Relaxed structures: P-3m1 MgBr2(0001) on P63/mmc WS2(0001)

3 cells of MgBr2(0001) on 4 of WS2(0001), with [01-10] along [11-20]; the film is strained by −4.3% and −4.3% in the plane and +3.2% along its normal. The learned potential PET-MAD placed the film on the substrate, for up to three pairs of terminations. DFT then relaxed up to 6 Å on each side of the interface, with the rest of the substrate held and the rest of the film rigid, and the same atoms of each slab alone.

The interface (18 Br, 9 Mg, 32 S and 16 W atoms), relaxed in r2SCAN+rVV10:
75
Lattice="6.3348 0 0 -3.1674 5.4861 0 0 0 56" pbc="T T F"
S 1.585 0.913 7.482
S 4.752 0.913 7.482
S 0.001 3.656 7.482
S 3.169 3.656 7.482
W -0.001 1.827 9.043
W 3.167 1.827 9.043
W -1.584 4.57 9.043
W 1.583 4.57 9.043
S 1.584 0.914 10.606
S 4.751 0.914 10.606
S 0 3.657 10.606
S 3.168 3.657 10.606
S 0 1.829 13.658
S 3.167 1.829 13.658
S -1.584 4.572 13.658
S 1.584 4.572 13.658
W 1.584 0.914 15.22
W 4.751 0.914 15.22
W 0 3.657 15.22
W 3.167 3.657 15.22
S 0 1.829 16.782
S 3.167 1.829 16.782
S -1.584 4.572 16.782
S 1.584 4.572 16.782
S 1.584 0.914 19.868
S 4.751 0.914 19.868
S 0 3.657 19.868
S 3.167 3.657 19.868
W 0 1.829 21.43
W 3.167 1.829 21.43
W -1.584 4.572 21.43
W 1.584 4.572 21.43
S 1.584 0.914 22.992
S 4.751 0.914 22.992
S 0 3.657 22.992
S 3.167 3.657 22.992
S 0.002 1.829 26.038
S 3.171 1.83 26.039
S -1.581 4.576 26.039
S 1.587 4.572 26.039
W 1.586 0.918 27.604
W 4.751 0.913 27.604
W 0.001 3.659 27.602
W 3.172 3.658 27.604
S -0.005 1.831 29.164
S 3.169 1.831 29.17
S -1.579 4.58 29.166
S 1.589 4.568 29.166
Br 0.938 1.796 32.577
Br 4.095 3.622 32.57
Br 0.925 5.457 32.572
Mg 5.15 1.799 34.132
Mg 1.985 3.627 34.135
Mg -1.183 5.456 34.136
Br 3.043 1.797 35.687
Br -0.126 3.625 35.681
Br 3.041 5.455 35.681
Br 0.929 1.799 38.976
Br 4.097 3.628 38.976
Br 0.93 5.456 38.976
Mg 5.153 1.8 40.531
Mg 1.986 3.628 40.531
Mg -1.181 5.457 40.531
Br 3.042 1.799 42.087
Br -0.126 3.628 42.087
Br 3.042 5.456 42.087
Br 0.928 1.796 45.399
Br 4.095 3.624 45.399
Br 0.928 5.453 45.399
Mg 5.149 1.796 46.954
Mg 1.982 3.625 46.954
Mg -1.186 5.454 46.954
Br 3.039 1.796 48.518
Br -0.128 3.625 48.518
Br 3.039 5.454 48.518

The strained slab of P-3m1 MgBr2(0001) alone (18 Br and 9 Mg atoms), relaxed in r2SCAN+rVV10:
27
Lattice="6.3348 0 0 -3.1674 5.4861 0 0 0 30.24" pbc="T T F"
Br 0.931 1.797 7.139
Br 4.098 3.626 7.139
Br 0.931 5.454 7.139
Mg 5.153 1.799 8.701
Mg 1.986 3.628 8.701
Mg -1.182 5.457 8.701
Br 3.043 1.798 10.255
Br -0.124 3.627 10.255
Br 3.043 5.455 10.255
Br 0.929 1.799 13.559
Br 4.097 3.628 13.559
Br 0.93 5.456 13.559
Mg 5.153 1.8 15.114
Mg 1.986 3.628 15.114
Mg -1.181 5.457 15.114
Br 3.042 1.799 16.67
Br -0.126 3.628 16.67
Br 3.042 5.456 16.67
Br 0.928 1.796 19.982
Br 4.095 3.624 19.982
Br 0.928 5.453 19.982
Mg 5.149 1.796 21.537
Mg 1.982 3.625 21.537
Mg -1.186 5.454 21.537
Br 3.039 1.796 23.101
Br -0.128 3.625 23.101
Br 3.039 5.454 23.101
